Relaxed structures: Fm-3m Cu(100) on I-42d ZnSnAs2(100)

10 cells of Cu(100) on 1 of ZnSnAs2(100), with [01-3] along [010]; the film is strained by +3.7% and +3.7% in the plane and −5.6% along its normal. The learned potential PET-MAD placed the film on the substrate, for up to three pairs of terminations. DFT then relaxed up to 6 Å on each side of the interface, with the rest of the substrate held and the rest of the film rigid, and the same atoms of each slab alone.

The interface (As32Cu70Sn16Zn16), relaxed in r2SCAN+rVV10:
134
Lattice="5.8506 0 0 0 11.709 0 0 0 48" pbc="T T F"
Sn 5.369 6.289 6.775
Zn 5.843 0.044 8.434
As 1.626 1.674 8.555
As 4.205 10.082 8.576
As 4.992 4.964 8.973
As 0.973 6.69 8.953
Sn 2.871 0.051 10.184
Zn 0.171 2.835 10.154
Zn 3.015 5.795 10.247
Sn 5.757 8.783 10.266
As 1.502 4.369 11.563
As 4.541 1.495 11.655
As 4.187 7.327 11.754
As 1.461 10.225 11.824
Zn 0 0 13.155
Sn 2.925 2.927 13.155
Sn 0 5.854 13.155
Zn 2.925 8.782 13.155
As 4.388 10.245 14.48
As 1.325 1.464 14.618
As 1.6 7.318 14.618
As 4.388 4.391 14.756
Sn 2.925 0 16.081
Zn 0 2.927 16.081
Zn 2.925 5.854 16.081
Sn 0 8.782 16.081
As 1.463 4.391 17.406
As 4.526 1.464 17.543
As 4.25 7.318 17.543
As 1.463 10.245 17.681
Zn 0 0 19.006
Sn 2.925 2.927 19.006
Sn 0 5.854 19.006
Zn 2.925 8.782 19.006
As 4.388 10.245 20.331
As 1.325 1.464 20.469
As 1.6 7.318 20.469
As 4.388 4.391 20.606
Sn 2.925 0 21.931
Zn 0 2.927 21.931
Zn 2.925 5.854 21.931
Sn 0 8.782 21.931
As 1.463 4.391 23.256
As 4.526 1.464 23.394
As 4.25 7.318 23.394
As 1.463 10.245 23.532
Zn 0 0 24.857
Sn 2.925 2.927 24.857
Sn 0 5.854 24.857
Zn 2.925 8.782 24.857
As 4.447 10.232 26.188
As 1.407 1.359 26.267
As 1.559 7.316 26.274
As 4.367 4.442 26.518
Zn 0.017 2.841 27.561
Zn 2.827 5.934 27.826
Sn 0.097 8.854 27.866
Sn 2.966 11.635 27.891
As 4.379 1.808 29.222
As 3.981 7.652 29.232
Sn 2.021 3.424 29.31
Zn 2.122 9.405 29.493
As 0.845 5.913 29.726
As 0.779 0.038 29.769
Cu 4.879 6.504 31.218
Cu 4.834 0.602 31.305
Cu 1.41 1.779 31.33
Cu 3.759 2.942 31.292
Cu 0.199 4.113 31.268
Cu 2.641 5.278 31.272
Cu 1.451 7.649 31.28
Cu 3.762 8.84 31.303
Cu 0.241 9.935 31.27
Cu 2.591 11.13 31.337
Cu 0.815 5.898 32.949
Cu 0.795 0.028 32.991
Cu 3.158 1.185 33.02
Cu 5.5 2.387 32.988
Cu 1.998 3.532 32.96
Cu 4.343 4.722 32.954
Cu 3.183 7.032 32.984
Cu 5.517 8.23 32.968
Cu 1.993 9.36 32.982
Cu 4.343 10.559 32.976
Cu 0.247 4.136 34.641
Cu 2.573 5.29 34.637
Cu 4.93 6.466 34.649
Cu 2.57 11.133 34.647
Cu 4.92 0.613 34.66
Cu 1.403 1.788 34.655
Cu 3.748 2.962 34.652
Cu 1.413 7.626 34.653
Cu 3.755 8.798 34.65
Cu 0.243 9.974 34.654
Cu 0.825 0.024 36.326
Cu 3.165 1.195 36.326
Cu 5.506 2.366 36.326
Cu 1.995 3.537 36.326
Cu 4.335 4.708 36.326
Cu 0.825 5.879 36.326
Cu 3.165 7.05 36.326
Cu 5.506 8.22 36.326
Cu 1.995 9.391 36.326
Cu 4.335 10.562 36.326
Cu 4.92 0.61 37.979
Cu 1.409 1.78 37.979
Cu 3.75 2.951 37.979
Cu 0.239 4.122 37.979
Cu 2.58 5.293 37.979
Cu 4.92 6.464 37.979
Cu 1.409 7.635 37.979
Cu 3.75 8.806 37.979
Cu 0.239 9.977 37.979
Cu 2.58 11.148 37.979
Cu 0.823 0.025 39.668
Cu 3.163 1.196 39.668
Cu 5.504 2.367 39.668
Cu 1.993 3.538 39.668
Cu 4.333 4.709 39.668
Cu 0.823 5.88 39.668
Cu 3.163 7.051 39.668
Cu 5.504 8.221 39.668
Cu 1.993 9.392 39.668
Cu 4.333 10.563 39.668
Cu 4.919 0.611 41.289
Cu 1.408 1.782 41.289
Cu 3.749 2.953 41.289
Cu 0.238 4.124 41.289
Cu 2.578 5.295 41.289
Cu 4.919 6.466 41.289
Cu 1.408 7.637 41.289
Cu 3.749 8.807 41.289
Cu 0.238 9.978 41.289
Cu 2.578 11.149 41.289

The strained slab of Fm-3m Cu(100) alone (Cu70), relaxed in r2SCAN+rVV10:
70
Lattice="5.8506 0 0 0 11.709 0 0 0 23.04" pbc="T T F"
Cu 4.929 0.609 6.534
Cu 1.416 1.779 6.534
Cu 3.758 2.95 6.533
Cu 0.247 4.121 6.533
Cu 2.588 5.292 6.534
Cu 4.928 6.463 6.534
Cu 1.418 7.634 6.534
Cu 3.758 8.806 6.534
Cu 0.247 9.976 6.534
Cu 2.588 11.147 6.534
Cu 0.833 0.023 8.16
Cu 3.173 1.194 8.159
Cu 5.513 2.366 8.16
Cu 2.003 3.535 8.158
Cu 4.343 4.707 8.159
Cu 0.833 5.877 8.159
Cu 3.173 7.049 8.159
Cu 5.513 8.22 8.159
Cu 2.003 9.39 8.159
Cu 4.343 10.562 8.159
Cu 4.928 0.609 9.842
Cu 1.418 1.78 9.843
Cu 3.758 2.95 9.843
Cu 0.248 4.121 9.843
Cu 2.588 5.292 9.842
Cu 4.928 6.463 9.842
Cu 1.418 7.634 9.842
Cu 3.758 8.805 9.842
Cu 0.248 9.976 9.843
Cu 2.588 11.146 9.843
Cu 0.833 0.023 11.52
Cu 3.174 1.194 11.52
Cu 5.514 2.365 11.52
Cu 2.003 3.536 11.52
Cu 4.344 4.707 11.52
Cu 0.833 5.877 11.52
Cu 3.174 7.048 11.52
Cu 5.514 8.219 11.52
Cu 2.003 9.39 11.52
Cu 4.344 10.561 11.52
Cu 4.928 0.608 13.173
Cu 1.418 1.779 13.173
Cu 3.758 2.95 13.173
Cu 0.247 4.121 13.173
Cu 2.588 5.292 13.173
Cu 4.928 6.463 13.173
Cu 1.418 7.634 13.173
Cu 3.758 8.805 13.173
Cu 0.247 9.975 13.173
Cu 2.588 11.146 13.173
Cu 0.831 0.024 14.862
Cu 3.171 1.195 14.862
Cu 5.512 2.366 14.862
Cu 2.001 3.537 14.862
Cu 4.342 4.707 14.862
Cu 0.831 5.878 14.862
Cu 3.171 7.049 14.862
Cu 5.512 8.22 14.862
Cu 2.001 9.391 14.862
Cu 4.342 10.562 14.862
Cu 4.927 0.61 16.483
Cu 1.416 1.781 16.483
Cu 3.757 2.952 16.483
Cu 0.246 4.123 16.483
Cu 2.587 5.293 16.483
Cu 4.927 6.464 16.483
Cu 1.416 7.635 16.483
Cu 3.757 8.806 16.483
Cu 0.246 9.977 16.483
Cu 2.587 11.148 16.483

The interface (As32Cu70Sn16Zn16), relaxed in r2SCAN+rVV10:
134
Lattice="5.8506 0 0 0 11.709 0 0 0 48" pbc="T T F"
As 1.032 0.709 6.916
As 5.17 10.6 6.942
Sn 0.461 8.628 8.477
Sn 3.039 11.505 8.461
Zn 0.359 2.326 8.61
Zn 2.297 6.576 8.887
As 1.407 4.38 9.642
As 4.421 1.465 9.948
As 4.326 7.476 9.869
As 1.544 10.243 10.216
Sn 5.789 5.855 11.332
Zn 5.836 0.019 11.379
Sn 2.889 2.984 11.374
Zn 2.964 8.775 11.445
As 4.388 10.245 12.706
As 1.325 1.464 12.844
As 1.6 7.318 12.844
As 4.388 4.391 12.982
Sn 2.925 0 14.307
Zn 0 2.927 14.307
Zn 2.925 5.854 14.307
Sn 0 8.782 14.307
As 1.463 4.391 15.632
As 4.526 1.464 15.769
As 4.25 7.318 15.769
As 1.463 10.245 15.907
Zn 0 0 17.232
Sn 2.925 2.927 17.232
Sn 0 5.854 17.232
Zn 2.925 8.782 17.232
As 4.388 10.245 18.557
As 1.325 1.464 18.695
As 1.6 7.318 18.695
As 4.388 4.391 18.832
Sn 2.925 0 20.157
Zn 0 2.927 20.157
Zn 2.925 5.854 20.157
Sn 0 8.782 20.157
As 1.463 4.391 21.482
As 4.526 1.464 21.62
As 4.25 7.318 21.62
As 1.463 10.245 21.758
Zn 0 0 23.083
Sn 2.925 2.927 23.083
Sn 0 5.854 23.083
Zn 2.925 8.782 23.083
As 4.388 10.245 24.408
As 1.325 1.464 24.545
As 1.6 7.318 24.545
As 4.388 4.391 24.683
Sn 3.001 0.02 25.987
Zn 5.767 2.912 26.008
Zn 2.89 5.782 25.991
Sn 5.848 8.817 26.019
As 1.405 4.323 27.326
As 4.229 7.286 27.397
As 4.467 1.499 27.563
As 1.568 10.276 27.625
Zn 0.271 0.263 28.945
Sn 0.298 6.16 28.885
Sn 2.363 2.416 29.005
Zn 2.861 8.602 29.009
As 3.652 4.91 29.687
As 5.375 9.56 29.764
Cu 0.553 1.88 31.032
Cu 0.587 7.769 30.994
Cu 2.8 0.752 31.129
Cu 4.076 2.994 31.096
Cu 2.783 6.639 31.081
Cu 1.62 10.152 31.08
Cu 1.712 4.226 31.173
Cu 5.327 5.407 31.24
Cu 5.105 11.425 31.165
Cu 3.769 8.923 31.266
Cu 1.066 0.165 32.823
Cu 4.593 1.359 32.819
Cu 2.262 2.484 32.837
Cu 5.808 3.608 32.805
Cu 3.468 4.84 32.803
Cu 4.604 7.185 32.801
Cu 5.715 9.519 32.768
Cu 3.358 10.744 32.823
Cu 1.121 6.029 32.86
Cu 2.157 8.336 32.868
Cu 2.831 0.753 34.512
Cu 0.494 1.901 34.512
Cu 4.013 3.093 34.495
Cu 1.683 4.253 34.485
Cu 5.189 5.413 34.482
Cu 2.862 6.593 34.497
Cu 0.454 7.775 34.51
Cu 3.983 8.951 34.469
Cu 1.631 10.112 34.492
Cu 5.16 11.274 34.475
Cu 1.075 0.157 36.167
Cu 4.585 1.328 36.167
Cu 2.245 2.499 36.167
Cu 5.755 3.67 36.167
Cu 3.415 4.841 36.167
Cu 1.075 6.012 36.167
Cu 4.585 7.183 36.167
Cu 2.245 8.354 36.167
Cu 5.755 9.524 36.167
Cu 3.415 10.695 36.167
Cu 2.829 0.743 37.82
Cu 0.489 1.914 37.82
Cu 3.999 3.085 37.82
Cu 1.659 4.255 37.82
Cu 5.17 5.426 37.82
Cu 2.829 6.597 37.82
Cu 0.489 7.768 37.82
Cu 3.999 8.939 37.82
Cu 1.659 10.11 37.82
Cu 5.17 11.281 37.82
Cu 1.073 0.156 39.509
Cu 4.583 1.327 39.509
Cu 2.243 2.498 39.509
Cu 5.753 3.669 39.509
Cu 3.413 4.84 39.509
Cu 1.073 6.011 39.509
Cu 4.583 7.182 39.509
Cu 2.243 8.353 39.509
Cu 5.753 9.524 39.509
Cu 3.413 10.694 39.509
Cu 2.828 0.741 41.13
Cu 0.488 1.912 41.13
Cu 3.998 3.083 41.13
Cu 1.658 4.254 41.13
Cu 5.168 5.425 41.13
Cu 2.828 6.596 41.13
Cu 0.488 7.766 41.13
Cu 3.998 8.937 41.13
Cu 1.658 10.108 41.13
Cu 5.168 11.279 41.13
